Relaxed structures: F-43m CdTe(110) on Fm-3m CaTe(100)

2 cells of CdTe(110) on 3 of CaTe(100), with [1-10] along [011]; the film is strained by +3.4% and −2.6% in the plane and −0.9% along its normal. The learned potential PET-MAD placed the film on the substrate, for up to three pairs of terminations. DFT then relaxed up to 6 Å on each side of the interface, with the rest of the substrate held and the rest of the film rigid, and the same atoms of each slab alone.

The interface (18 Ca, 20 Cd and 38 Te atoms), relaxed in r2SCAN+rVV10:
76
Lattice="4.497 0 0 0 13.491 0 0 0 53.76" pbc="T T F"
Te 0.003 -0.001 7.037
Te 0.003 4.496 7.037
Te 0.003 8.993 7.037
Ca 2.253 2.248 7.202
Ca 2.253 6.745 7.202
Ca 2.253 11.242 7.202
Ca 0.007 0.003 10.242
Ca 0.007 4.5 10.242
Ca 0.007 8.997 10.242
Te 2.251 2.25 10.294
Te 2.251 6.747 10.294
Te 2.251 11.244 10.294
Te 0 0 13.448
Ca 2.248 2.248 13.448
Te 0 4.497 13.448
Ca 2.248 6.745 13.448
Te 0 8.994 13.448
Ca 2.248 11.242 13.448
Ca 0 0 16.628
Te 2.248 2.248 16.628
Ca 0 4.497 16.628
Te 2.248 6.745 16.628
Ca 0 8.994 16.628
Te 2.248 11.242 16.628
Te 0.002 8.978 19.712
Te 0.002 0.03 19.793
Ca 2.25 6.754 19.803
Ca 2.25 11.246 19.767
Ca 2.25 2.236 19.866
Te 0.001 4.483 19.889
Ca 0.004 9.085 22.783
Te 2.252 11.188 22.852
Ca 0.004 13.362 22.95
Te 2.253 6.886 22.995
Ca 0.004 4.54 23.082
Te 2.252 2.218 23.274
Cd 2.255 0.853 25.938
Te 0.007 12.679 25.986
Te 0.003 5.489 26.069
Cd 2.252 7.107 26.129
Te 2.258 9.14 28.115
Cd 0.01 10.901 28.19
Te 2.266 2.396 28.286
Cd 0.018 4.008 28.403
Cd 2.26 0.755 30.528
Te 0.012 5.789 30.527
Cd 2.26 7.5 30.528
Te 0.012 12.535 30.527
Te 2.26 2.417 32.815
Cd 0.011 4.128 32.816
Te 2.26 9.162 32.815
Cd 0.011 10.873 32.816
Cd 2.26 0.755 35.103
Te 0.012 5.789 35.103
Cd 2.26 7.5 35.103
Te 0.012 12.535 35.103
Te 2.26 2.417 37.391
Cd 0.011 4.128 37.391
Te 2.26 9.162 37.391
Cd 0.011 10.873 37.391
Cd 2.26 0.755 39.679
Te 0.012 5.789 39.679
Cd 2.26 7.5 39.679
Te 0.012 12.535 39.679
Te 2.26 2.417 41.967
Cd 0.011 4.128 41.967
Te 2.26 9.162 41.967
Cd 0.011 10.873 41.967
Te 0.013 5.839 44.212
Te 0.013 12.584 44.212
Cd 2.262 0.819 44.339
Cd 2.262 7.564 44.339
Cd 0.013 3.652 45.909
Cd 0.013 10.397 45.909
Te 2.262 2.272 46.732
Te 2.262 9.017 46.732

The strained slab of F-43m CdTe(110) alone (20 Cd and 20 Te atoms), relaxed in r2SCAN+rVV10:
40
Lattice="4.497 0 0 0 13.491 0 0 0 34.56" pbc="T T F"
Te 0.015 5.637 6.795
Te 0.018 12.388 6.797
Cd 2.267 0.277 7.619
Cd 2.263 7.018 7.619
Cd 0.016 4.187 9.19
Cd 0.018 10.931 9.189
Te 2.264 2.463 9.319
Te 2.264 9.205 9.316
Cd 2.263 0.751 11.561
Te 0.015 5.785 11.56
Cd 2.263 7.496 11.561
Te 0.015 12.531 11.56
Te 2.264 2.413 13.848
Cd 0.015 4.123 13.849
Te 2.264 9.158 13.848
Cd 0.015 10.869 13.849
Cd 2.263 0.751 16.137
Te 0.015 5.785 16.136
Cd 2.263 7.496 16.137
Te 0.015 12.531 16.136
Te 2.264 2.413 18.424
Cd 0.015 4.123 18.424
Te 2.264 9.158 18.424
Cd 0.015 10.869 18.424
Cd 2.263 0.751 20.712
Te 0.015 5.785 20.712
Cd 2.263 7.496 20.712
Te 0.015 12.531 20.712
Te 2.264 2.413 23
Cd 0.015 4.123 23
Te 2.264 9.158 23
Cd 0.015 10.869 23
Te 0.016 5.835 25.245
Te 0.016 12.58 25.245
Cd 2.266 0.814 25.372
Cd 2.266 7.56 25.372
Cd 0.016 3.647 26.942
Cd 0.016 10.393 26.942
Te 2.265 2.268 27.765
Te 2.265 9.013 27.765
